Relaxed structures from a DFT study of an adlayer of NiCp on Si-terminated NiSi2(111)

They can include metastable forms and reference structures, such as a clean host or a free molecule. Learned potentials proposed many of the starting structures, and made any amorphous part.

A slab (C5H5Ni49Si96), relaxed in rev-vdW-DF2 with the first 72 atoms held:
155
Lattice="13.3188 0 0 -6.6594 11.5344 0 0 0 30" pbc="T T F"
Si 2.22 0 6
Si 8.879 0 6
Si -1.11 1.922 6
Si 5.549 1.922 6
Si 2.22 3.845 6
Si 8.879 3.845 6
Si -1.11 5.767 6
Si 5.55 5.767 6
Si -4.44 7.69 6
Si 2.22 7.69 6
Si -1.11 9.612 6
Si 5.55 9.612 6
Ni 4.44 0 6.785
Ni 11.099 0 6.785
Ni 1.11 1.922 6.785
Ni 7.769 1.922 6.785
Ni -2.22 3.845 6.785
Ni 4.44 3.845 6.785
Ni 1.11 5.767 6.785
Ni 7.769 5.767 6.785
Ni -2.22 7.69 6.785
Ni 4.44 7.69 6.785
Ni -5.549 9.612 6.785
Ni 1.11 9.612 6.785
Si 0 0 7.57
Si 6.659 0 7.57
Si 3.33 1.922 7.57
Si 9.989 1.922 7.57
Si 0 3.845 7.57
Si 6.659 3.845 7.57
Si -3.33 5.767 7.57
Si 3.33 5.767 7.57
Si 0 7.69 7.57
Si 6.659 7.69 7.57
Si -3.33 9.612 7.57
Si 3.33 9.612 7.57
Si 4.44 0 9.139
Si 11.099 0 9.139
Si 1.11 1.922 9.139
Si 7.769 1.922 9.139
Si -2.22 3.845 9.139
Si 4.44 3.845 9.139
Si 1.11 5.767 9.139
Si 7.769 5.767 9.139
Si -2.22 7.69 9.139
Si 4.44 7.69 9.139
Si -5.549 9.612 9.139
Si 1.11 9.612 9.139
Ni 0 0 9.924
Ni 6.659 0 9.924
Ni 3.33 1.922 9.924
Ni 9.989 1.922 9.924
Ni 0 3.845 9.924
Ni 6.659 3.845 9.924
Ni -3.33 5.767 9.924
Ni 3.33 5.767 9.924
Ni 0 7.69 9.924
Ni 6.659 7.69 9.924
Ni -3.33 9.612 9.924
Ni 3.33 9.612 9.924
Si 2.22 0 10.709
Si 8.879 0 10.709
Si -1.11 1.922 10.709
Si 5.549 1.922 10.709
Si 2.22 3.845 10.709
Si 8.879 3.845 10.709
Si -1.11 5.767 10.709
Si 5.55 5.767 10.709
Si -4.44 7.69 10.709
Si 2.22 7.69 10.709
Si -1.11 9.612 10.709
Si 5.55 9.612 10.709
Si 0.006 0.014 12.281
Si 6.66 0.002 12.281
Si 3.337 1.935 12.28
Si 10 1.924 12.275
Si 0.014 3.855 12.284
Si 6.655 3.856 12.271
Si -3.315 5.79 12.269
Si 3.335 5.776 12.277
Si 0.006 7.701 12.28
Si 6.664 7.703 12.276
Si -3.322 9.621 12.276
Si 3.335 9.624 12.278
Ni 8.887 3.86 13.002
Ni 2.228 0.007 13.065
Ni 8.882 0.009 13.066
Ni -1.107 1.934 13.072
Ni 5.557 1.932 13.072
Ni 2.234 3.855 13.081
Ni -1.103 5.778 13.071
Ni 5.553 5.776 13.069
Ni -4.433 7.699 13.07
Ni 2.228 7.699 13.067
Ni -1.111 9.613 13.081
Ni 5.555 9.621 13.067
Si 7.779 1.931 13.847
Si -2.216 3.851 13.848
Si 7.773 5.771 13.842
Si 4.444 0.006 13.86
Si 11.099 0.008 13.855
Si 1.111 1.925 13.858
Si 4.446 3.848 13.882
Si 1.112 5.774 13.86
Si -2.216 7.692 13.881
Si 4.444 7.694 13.855
Si -5.545 9.617 13.854
Si 1.113 9.618 13.861
Si 8.879 3.862 15.289
Si 2.22 0.012 15.445
Si 5.545 5.768 15.449
Si 2.222 7.702 15.446
Si 5.557 9.613 15.445
Si 8.884 0.008 15.467
Si -1.115 1.93 15.478
Si 5.562 1.933 15.457
Si 2.22 3.856 15.466
Si -1.114 5.767 15.46
Si -4.427 7.699 15.45
Si -1.109 9.622 15.463
Ni 7.787 1.947 16.137
Ni 11.08 3.848 16.14
Ni 7.766 5.782 16.139
Ni 4.45 11.524 16.146
Ni 4.442 0.01 16.167
Ni 1.114 1.932 16.165
Ni 4.444 3.849 16.208
Ni 1.112 5.778 16.166
Ni -2.215 7.695 16.206
Ni 4.44 7.693 16.164
Ni -5.541 9.62 16.163
Ni 1.108 9.62 16.17
Si -0.002 0.005 16.908
Si 6.678 0.03 16.917
Si 3.329 1.923 16.903
Si -0.02 3.852 16.924
Si 3.329 5.78 16.91
Si 0.011 7.697 16.901
Si 6.659 7.703 16.884
Si -3.328 9.626 16.909
Si 3.336 9.621 16.907
Si 6.626 3.857 16.952
Si -3.326 5.814 16.957
Si 10.009 1.878 17.05
Ni 8.845 3.91 17.552
C 10.124 1.757 19.055
H 11.127 1.384 19.299
C 9.791 3.19 19.319
H 2.188 11.462 19.443
C 8.936 1.012 19.491
H 10.546 3.958 19.475
C 8.446 3.246 19.728
C 7.946 1.892 19.837
H 6.927 1.628 20.116
H 7.94 4.132 20.106

A slab (C5H5Ni49Si96), relaxed in rev-vdW-DF2 with the first 72 atoms held:
155
Lattice="13.3188 0 0 -6.6594 11.5344 0 0 0 30" pbc="T T F"
Si 2.22 0 6
Si 8.879 0 6
Si -1.11 1.922 6
Si 5.549 1.922 6
Si 2.22 3.845 6
Si 8.879 3.845 6
Si -1.11 5.767 6
Si 5.55 5.767 6
Si -4.44 7.69 6
Si 2.22 7.69 6
Si -1.11 9.612 6
Si 5.55 9.612 6
Ni 4.44 0 6.785
Ni 11.099 0 6.785
Ni 1.11 1.922 6.785
Ni 7.769 1.922 6.785
Ni -2.22 3.845 6.785
Ni 4.44 3.845 6.785
Ni 1.11 5.767 6.785
Ni 7.769 5.767 6.785
Ni -2.22 7.69 6.785
Ni 4.44 7.69 6.785
Ni -5.549 9.612 6.785
Ni 1.11 9.612 6.785
Si 0 0 7.57
Si 6.659 0 7.57
Si 3.33 1.922 7.57
Si 9.989 1.922 7.57
Si 0 3.845 7.57
Si 6.659 3.845 7.57
Si -3.33 5.767 7.57
Si 3.33 5.767 7.57
Si 0 7.69 7.57
Si 6.659 7.69 7.57
Si -3.33 9.612 7.57
Si 3.33 9.612 7.57
Si 4.44 0 9.139
Si 11.099 0 9.139
Si 1.11 1.922 9.139
Si 7.769 1.922 9.139
Si -2.22 3.845 9.139
Si 4.44 3.845 9.139
Si 1.11 5.767 9.139
Si 7.769 5.767 9.139
Si -2.22 7.69 9.139
Si 4.44 7.69 9.139
Si -5.549 9.612 9.139
Si 1.11 9.612 9.139
Ni 0 0 9.924
Ni 6.659 0 9.924
Ni 3.33 1.922 9.924
Ni 9.989 1.922 9.924
Ni 0 3.845 9.924
Ni 6.659 3.845 9.924
Ni -3.33 5.767 9.924
Ni 3.33 5.767 9.924
Ni 0 7.69 9.924
Ni 6.659 7.69 9.924
Ni -3.33 9.612 9.924
Ni 3.33 9.612 9.924
Si 2.22 0 10.709
Si 8.879 0 10.709
Si -1.11 1.922 10.709
Si 5.549 1.922 10.709
Si 2.22 3.845 10.709
Si 8.879 3.845 10.709
Si -1.11 5.767 10.709
Si 5.55 5.767 10.709
Si -4.44 7.69 10.709
Si 2.22 7.69 10.709
Si -1.11 9.612 10.709
Si 5.55 9.612 10.709
Si -0.002 0.024 12.272
Si 6.671 0.012 12.284
Si 3.345 1.949 12.271
Si 9.992 1.938 12.283
Si 6.663 3.85 12.283
Si 0.005 3.861 12.284
Si -3.314 5.763 12.27
Si 3.332 5.773 12.283
Si 0.012 7.699 12.283
Si 6.658 7.687 12.272
Si -3.308 9.623 12.272
Si 3.318 9.623 12.27
Ni 2.239 0.034 13.027
Ni -4.42 7.675 13.029
Ni 5.527 9.622 13.029
Ni 8.891 0.011 13.085
Ni -1.108 1.936 13.068
Ni 5.553 1.925 13.085
Ni 2.22 3.849 13.085
Ni 8.88 3.859 13.085
Ni -1.106 5.783 13.085
Ni 5.551 5.771 13.069
Ni 2.231 7.697 13.085
Ni -1.099 9.62 13.068
Si -5.546 9.619 13.682
Si 11.109 0.005 13.875
Si 1.109 1.921 13.873
Si 7.772 1.929 13.868
Si -2.216 3.849 13.871
Si 4.443 3.851 13.872
Si 1.114 5.773 13.868
Si 7.769 5.779 13.875
Si -2.22 7.701 13.875
Si 4.45 7.695 13.875
Si 1.111 9.617 13.871
Si -2.22 11.533 13.873
Si 2.239 0.033 15.389
Si -4.419 7.676 15.391
Si 5.527 9.623 15.391
Si 8.906 0.013 15.472
Si -1.113 1.945 15.462
Si 5.546 1.912 15.471
Si 2.213 3.837 15.471
Si 8.873 3.872 15.47
Si -1.112 5.797 15.472
Si 5.546 5.761 15.461
Si 2.247 7.698 15.47
Si -1.089 9.62 15.462
Ni -5.544 9.621 15.877
Ni 11.142 0.007 16.201
Ni 1.098 1.897 16.198
Ni 7.774 1.933 16.176
Ni 4.431 3.83 16.179
Ni -2.227 3.877 16.177
Ni 1.117 5.777 16.176
Ni 7.758 5.811 16.2
Ni -2.235 7.73 16.201
Ni 4.483 7.701 16.201
Ni 1.142 9.622 16.177
Ni -2.236 11.512 16.198
Si 6.655 0 16.91
Si 3.319 1.904 16.925
Si 10.007 1.93 16.912
Si 0.002 3.841 16.91
Si 6.661 3.868 16.911
Si -3.34 5.802 16.926
Si 3.349 5.78 16.911
Si -0.003 7.709 16.912
Si 6.745 7.838 16.939
Si -3.489 9.62 16.944
Si 3.365 9.62 16.926
Si -6.573 11.401 16.944
Ni -5.548 9.615 18.29
H 0.881 0.365 20.043
H 6.604 7.617 20.033
H -4.02 7.884 20.013
C 7.152 8.556 20.012
C -4.743 8.696 20.013
C 6.575 9.865 20.013
C -4.439 10.097 20.023
H 5.512 10.095 20.012
H -3.445 10.536 20.044
C -5.673 10.818 20.023

A slab (C5H5Ni49Si96), relaxed in rev-vdW-DF2 with the first 72 atoms held:
155
Lattice="13.3188 0 0 -6.6594 11.5344 0 0 0 30" pbc="T T F"
Si 2.22 0 6
Si 8.879 0 6
Si -1.11 1.922 6
Si 5.549 1.922 6
Si 2.22 3.845 6
Si 8.879 3.845 6
Si -1.11 5.767 6
Si 5.55 5.767 6
Si -4.44 7.69 6
Si 2.22 7.69 6
Si -1.11 9.612 6
Si 5.55 9.612 6
Ni 4.44 0 6.785
Ni 11.099 0 6.785
Ni 1.11 1.922 6.785
Ni 7.769 1.922 6.785
Ni -2.22 3.845 6.785
Ni 4.44 3.845 6.785
Ni 1.11 5.767 6.785
Ni 7.769 5.767 6.785
Ni -2.22 7.69 6.785
Ni 4.44 7.69 6.785
Ni -5.549 9.612 6.785
Ni 1.11 9.612 6.785
Si 0 0 7.57
Si 6.659 0 7.57
Si 3.33 1.922 7.57
Si 9.989 1.922 7.57
Si 0 3.845 7.57
Si 6.659 3.845 7.57
Si -3.33 5.767 7.57
Si 3.33 5.767 7.57
Si 0 7.69 7.57
Si 6.659 7.69 7.57
Si -3.33 9.612 7.57
Si 3.33 9.612 7.57
Si 4.44 0 9.139
Si 11.099 0 9.139
Si 1.11 1.922 9.139
Si 7.769 1.922 9.139
Si -2.22 3.845 9.139
Si 4.44 3.845 9.139
Si 1.11 5.767 9.139
Si 7.769 5.767 9.139
Si -2.22 7.69 9.139
Si 4.44 7.69 9.139
Si -5.549 9.612 9.139
Si 1.11 9.612 9.139
Ni 0 0 9.924
Ni 6.659 0 9.924
Ni 3.33 1.922 9.924
Ni 9.989 1.922 9.924
Ni 0 3.845 9.924
Ni 6.659 3.845 9.924
Ni -3.33 5.767 9.924
Ni 3.33 5.767 9.924
Ni 0 7.69 9.924
Ni 6.659 7.69 9.924
Ni -3.33 9.612 9.924
Ni 3.33 9.612 9.924
Si 2.22 0 10.709
Si 8.879 0 10.709
Si -1.11 1.922 10.709
Si 5.549 1.922 10.709
Si 2.22 3.845 10.709
Si 8.879 3.845 10.709
Si -1.11 5.767 10.709
Si 5.55 5.767 10.709
Si -4.44 7.69 10.709
Si 2.22 7.69 10.709
Si -1.11 9.612 10.709
Si 5.55 9.612 10.709
Si 6.662 0.006 12.283
Si 3.342 1.932 12.283
Si 9.987 1.919 12.272
Si 0.021 3.855 12.272
Si 6.649 3.856 12.27
Si -3.331 5.791 12.272
Si 3.341 5.779 12.284
Si 0.016 7.717 12.271
Si 6.662 7.705 12.283
Si -3.325 9.628 12.284
Si 3.334 9.617 12.283
Si -6.644 11.53 12.27
Ni -1.09 1.907 13.029
Ni 8.857 3.854 13.029
Ni -1.09 5.801 13.026
Ni 2.224 0.015 13.085
Ni 8.881 0.003 13.069
Ni 5.561 1.93 13.084
Ni 2.23 3.853 13.068
Ni 5.561 5.778 13.085
Ni -4.437 7.703 13.068
Ni 2.224 7.692 13.085
Ni -1.109 9.617 13.085
Ni 5.55 9.626 13.084
Si -2.216 3.852 13.682
Si 4.443 0.006 13.868
Si 11.098 0.011 13.875
Si 1.109 1.933 13.875
Si 7.779 1.928 13.875
Si 4.441 3.85 13.871
Si 1.109 5.766 13.873
Si 7.779 5.772 13.875
Si -2.22 7.689 13.873
Si 4.443 7.696 13.868
Si -5.546 9.616 13.871
Si 1.114 9.618 13.871
Si -1.091 1.908 15.392
Si 8.858 3.854 15.392
Si -1.09 5.801 15.388
Si 2.217 0.03 15.472
Si 5.576 1.93 15.47
Si 2.241 3.853 15.462
Si 5.577 5.78 15.472
Si -4.443 7.712 15.462
Si 2.217 7.679 15.471
Si -1.117 9.604 15.472
Si 5.543 9.639 15.47
Si 2.217 11.528 15.46
Ni -2.214 3.855 15.877
Ni 4.446 0.009 16.176
Ni 11.087 0.043 16.2
Ni 7.812 1.933 16.2
Ni 1.094 1.963 16.2
Ni 4.471 3.854 16.177
Ni 1.094 5.744 16.198
Ni 7.812 5.774 16.201
Ni -2.231 7.664 16.199
Ni 4.445 7.7 16.176
Ni -5.557 9.644 16.177
Ni 1.102 9.598 16.178
Si -0.01 0.035 16.927
Si 6.679 0.013 16.911
Si 3.327 1.942 16.912
Si 10.076 2.072 16.944
Si -0.157 3.854 16.941
Si 6.695 3.853 16.927
Si -3.242 5.635 16.943
Si 3.326 5.767 16.91
Si -0.01 7.671 16.925
Si 6.678 7.696 16.912
Si -3.328 9.608 16.91
Si 3.331 9.635 16.911
Ni -2.215 3.851 18.29
H 11.395 1.565 20.024
C 11.259 2.644 20.017
H 9.019 2.879 20.03
C 10.004 3.338 20.019
H 0.051 3.413 20.038
C -1.016 3.621 20.017
C 10.277 4.741 20.02
C -1.621 4.919 20.013
H 9.533 5.534 20.044
H -1.094 5.87 20.011

A slab (C10H10Ni50Si96), relaxed in rev-vdW-DF2 with the first 72 atoms held:
166
Lattice="13.3188 0 0 -6.6594 11.5344 0 0 0 30" pbc="T T F"
Si 2.22 0 6
Si 8.879 0 6
Si -1.11 1.922 6
Si 5.549 1.922 6
Si 2.22 3.845 6
Si 8.879 3.845 6
Si -1.11 5.767 6
Si 5.55 5.767 6
Si -4.44 7.69 6
Si 2.22 7.69 6
Si -1.11 9.612 6
Si 5.55 9.612 6
Ni 4.44 0 6.785
Ni 11.099 0 6.785
Ni 1.11 1.922 6.785
Ni 7.769 1.922 6.785
Ni -2.22 3.845 6.785
Ni 4.44 3.845 6.785
Ni 1.11 5.767 6.785
Ni 7.769 5.767 6.785
Ni -2.22 7.69 6.785
Ni 4.44 7.69 6.785
Ni -5.549 9.612 6.785
Ni 1.11 9.612 6.785
Si 0 0 7.57
Si 6.659 0 7.57
Si 3.33 1.922 7.57
Si 9.989 1.922 7.57
Si 0 3.845 7.57
Si 6.659 3.845 7.57
Si -3.33 5.767 7.57
Si 3.33 5.767 7.57
Si 0 7.69 7.57
Si 6.659 7.69 7.57
Si -3.33 9.612 7.57
Si 3.33 9.612 7.57
Si 4.44 0 9.139
Si 11.099 0 9.139
Si 1.11 1.922 9.139
Si 7.769 1.922 9.139
Si -2.22 3.845 9.139
Si 4.44 3.845 9.139
Si 1.11 5.767 9.139
Si 7.769 5.767 9.139
Si -2.22 7.69 9.139
Si 4.44 7.69 9.139
Si -5.549 9.612 9.139
Si 1.11 9.612 9.139
Ni 0 0 9.924
Ni 6.659 0 9.924
Ni 3.33 1.922 9.924
Ni 9.989 1.922 9.924
Ni 0 3.845 9.924
Ni 6.659 3.845 9.924
Ni -3.33 5.767 9.924
Ni 3.33 5.767 9.924
Ni 0 7.69 9.924
Ni 6.659 7.69 9.924
Ni -3.33 9.612 9.924
Ni 3.33 9.612 9.924
Si 2.22 0 10.709
Si 8.879 0 10.709
Si -1.11 1.922 10.709
Si 5.549 1.922 10.709
Si 2.22 3.845 10.709
Si 8.879 3.845 10.709
Si -1.11 5.767 10.709
Si 5.55 5.767 10.709
Si -4.44 7.69 10.709
Si 2.22 7.69 10.709
Si -1.11 9.612 10.709
Si 5.55 9.612 10.709
Si -0.005 0.013 12.274
Si 6.669 0.004 12.29
Si 3.344 1.946 12.273
Si 10.001 1.923 12.277
Si 0.013 3.86 12.281
Si 6.653 3.856 12.274
Si -3.317 5.79 12.274
Si 3.339 5.775 12.277
Si 0.006 7.705 12.287
Si 6.66 7.696 12.281
Si -3.316 9.613 12.277
Si 3.334 9.627 12.284
Ni 2.228 0.011 13.002
Ni 8.886 3.855 13.003
Ni 8.892 0.013 13.086
Ni -1.105 1.935 13.066
Ni 5.554 1.935 13.074
Ni 2.236 3.856 13.081
Ni -1.105 5.777 13.069
Ni 5.549 5.769 13.082
Ni -4.435 7.701 13.067
Ni 2.231 7.694 13.064
Ni -1.111 9.617 13.086
Ni 5.556 9.623 13.07
Si 1.114 1.926 13.845
Si -2.218 3.848 13.845
Si 7.775 5.772 13.847
Si -5.541 9.619 13.848
Si 4.443 0.008 13.853
Si 11.105 0.008 13.881
Si 7.773 1.931 13.855
Si 4.445 3.847 13.905
Si 1.112 5.772 13.86
Si -2.218 7.694 13.88
Si 4.446 7.696 13.861
Si 1.114 9.615 13.862
Si 2.223 0.023 15.292
Si 8.875 3.866 15.292
Si 2.223 7.706 15.446
Si 8.886 0.02 15.499
Si 5.555 1.927 15.473
Si 12.208 1.921 15.467
Si 2.233 3.858 15.467
Si -1.106 5.758 15.454
Si 5.549 5.774 15.467
Si -4.42 7.7 15.468
Si -1.112 9.626 15.499
Si 5.57 9.614 15.454
Ni 4.421 0.008 16.144
Ni 1.111 1.94 16.142
Ni 7.784 1.953 16.147
Ni 11.079 3.839 16.138
Ni 7.771 5.786 16.145
Ni -5.521 9.636 16.14
Ni 4.447 3.853 16.244
Ni 1.118 5.777 16.168
Ni -2.2 7.674 16.185
Ni 4.443 7.698 16.169
Ni 1.116 9.622 16.167
Ni 4.461 11.522 16.186
Si -0.025 3.854 16.904
Si 3.328 5.789 16.921
Si 0.011 7.694 16.912
Si 6.679 7.726 16.908
Si 3.337 9.617 16.916
Si 6.655 0.029 16.95
Si 13.287 0.006 16.96
Si 10.03 1.891 17.049
Si 3.334 1.969 16.962
Si 6.632 3.874 16.962
Si -3.304 5.808 16.963
Si -3.305 9.57 17.048
Ni 2.19 0.068 17.562
Ni 8.847 3.912 17.561
C 10.069 1.73 19.055
C -3.189 9.452 19.053
H 9.903 0.671 19.292
C 8.98 2.719 19.316
H -2.188 9.07 19.291
C -3.506 10.888 19.316
H -1.03 1.952 19.447
H 8.832 7.637 19.443
H 3.918 0.113 19.463
H 7.94 2.434 19.461
C 11.296 2.4 19.502
C -4.381 8.72 19.499
C 9.585 3.918 19.736
C -4.846 10.959 19.737
C 11.01 3.691 19.856
C -5.359 9.61 19.855
H 1.321 0.316 20.123
H -1.582 4.452 20.138
H 9.055 4.788 20.121
H 6.939 9.356 20.136

A slab (C10H10Ni50Si96), relaxed in rev-vdW-DF2 with the first 72 atoms held:
166
Lattice="13.3188 0 0 -6.6594 11.5344 0 0 0 30" pbc="T T F"
Si 2.22 0 6
Si 8.879 0 6
Si -1.11 1.922 6
Si 5.549 1.922 6
Si 2.22 3.845 6
Si 8.879 3.845 6
Si -1.11 5.767 6
Si 5.55 5.767 6
Si -4.44 7.69 6
Si 2.22 7.69 6
Si -1.11 9.612 6
Si 5.55 9.612 6
Ni 4.44 0 6.785
Ni 11.099 0 6.785
Ni 1.11 1.922 6.785
Ni 7.769 1.922 6.785
Ni -2.22 3.845 6.785
Ni 4.44 3.845 6.785
Ni 1.11 5.767 6.785
Ni 7.769 5.767 6.785
Ni -2.22 7.69 6.785
Ni 4.44 7.69 6.785
Ni -5.549 9.612 6.785
Ni 1.11 9.612 6.785
Si 0 0 7.57
Si 6.659 0 7.57
Si 3.33 1.922 7.57
Si 9.989 1.922 7.57
Si 0 3.845 7.57
Si 6.659 3.845 7.57
Si -3.33 5.767 7.57
Si 3.33 5.767 7.57
Si 0 7.69 7.57
Si 6.659 7.69 7.57
Si -3.33 9.612 7.57
Si 3.33 9.612 7.57
Si 4.44 0 9.139
Si 11.099 0 9.139
Si 1.11 1.922 9.139
Si 7.769 1.922 9.139
Si -2.22 3.845 9.139
Si 4.44 3.845 9.139
Si 1.11 5.767 9.139
Si 7.769 5.767 9.139
Si -2.22 7.69 9.139
Si 4.44 7.69 9.139
Si -5.549 9.612 9.139
Si 1.11 9.612 9.139
Ni 0 0 9.924
Ni 6.659 0 9.924
Ni 3.33 1.922 9.924
Ni 9.989 1.922 9.924
Ni 0 3.845 9.924
Ni 6.659 3.845 9.924
Ni -3.33 5.767 9.924
Ni 3.33 5.767 9.924
Ni 0 7.69 9.924
Ni 6.659 7.69 9.924
Ni -3.33 9.612 9.924
Ni 3.33 9.612 9.924
Si 2.22 0 10.709
Si 8.879 0 10.709
Si -1.11 1.922 10.709
Si 5.549 1.922 10.709
Si 2.22 3.845 10.709
Si 8.879 3.845 10.709
Si -1.11 5.767 10.709
Si 5.55 5.767 10.709
Si -4.44 7.69 10.709
Si 2.22 7.69 10.709
Si -1.11 9.612 10.709
Si 5.55 9.612 10.709
Si 0.009 0.017 12.274
Si 6.663 0.012 12.283
Si 3.34 1.923 12.275
Si 9.992 1.943 12.282
Si -0.011 3.856 12.276
Si 6.676 3.857 12.281
Si -3.326 5.779 12.283
Si 3.338 5.784 12.274
Si 0.003 7.71 12.282
Si 6.67 7.69 12.275
Si -3.313 9.624 12.281
Si 3.319 9.623 12.276
Ni 2.22 3.856 13.005
Ni 5.55 9.623 13.005
Ni 2.226 0.004 13.068
Ni 8.883 0.015 13.067
Ni -1.109 1.93 13.074
Ni 5.552 1.937 13.07
Ni 8.888 3.86 13.09
Ni -1.106 5.782 13.067
Ni 5.556 5.772 13.068
Ni -4.437 7.704 13.07
Ni 2.221 7.697 13.074
Ni -1.101 9.627 13.09
Si 1.114 1.928 13.837
Si 4.443 7.695 13.838
Si 4.441 0.009 13.885
Si 11.101 0.006 13.85
Si 7.77 1.929 13.862
Si -2.212 3.851 13.883
Si 4.437 3.856 13.851
Si 1.112 5.773 13.85
Si 7.771 5.776 13.885
Si -2.219 7.696 13.862
Si -5.552 9.623 13.851
Si 1.117 9.618 13.883
Si 2.225 3.85 15.295
Si 5.554 9.617 15.295
Si 2.238 0.007 15.466
Si 8.897 0.003 15.457
Si -1.101 1.927 15.476
Si 5.55 1.938 15.457
Si 8.888 3.848 15.482
Si -1.092 5.77 15.457
Si 5.567 5.774 15.466
Si -4.438 7.705 15.457
Si 2.228 7.694 15.476
Si -1.101 9.615 15.482
Ni 1.129 1.937 16.109
Ni 4.43 3.86 16.144
Ni 1.131 5.761 16.145
Ni 4.459 7.704 16.109
Ni -5.559 9.627 16.144
Ni 4.461 11.528 16.145
Ni 4.454 0.009 16.211
Ni 7.775 1.927 16.168
Ni -2.21 3.853 16.204
Ni 7.783 5.776 16.211
Ni -2.214 7.695 16.168
Ni 1.12 9.62 16.204
Si 6.675 0.014 16.909
Si 10.005 1.902 16.932
Si 6.64 3.849 16.925
Si -3.315 5.782 16.909
Si 0.016 7.67 16.932
Si -3.349 9.616 16.925
Si 0.05 0.051 17.039
Si 3.348 1.9 16.953
Si -0.024 3.828 16.962
Si 3.379 5.818 17.039
Si 6.677 7.667 16.954
Si 3.306 9.595 16.962
Ni 2.195 3.799 17.569
Ni 5.525 9.566 17.569
C 0.094 0.232 19.044
C 3.423 5.999 19.045
H -0.07 1.293 19.27
C 2.332 5.013 19.312
H 3.258 7.06 19.271
C 5.662 10.781 19.311
H 2.315 0.005 19.439
H 5.644 5.773 19.441
H 1.293 5.3 19.454
C 4.649 5.33 19.497
C -5.34 11.097 19.496
H 4.622 11.068 19.454
C 2.936 3.815 19.738
C 6.265 9.583 19.737
C 4.361 4.04 19.856
C -5.629 9.807 19.855
H 2.406 2.947 20.128
H 5.086 3.281 20.142
H 5.735 8.715 20.128
H -4.903 9.047 20.141
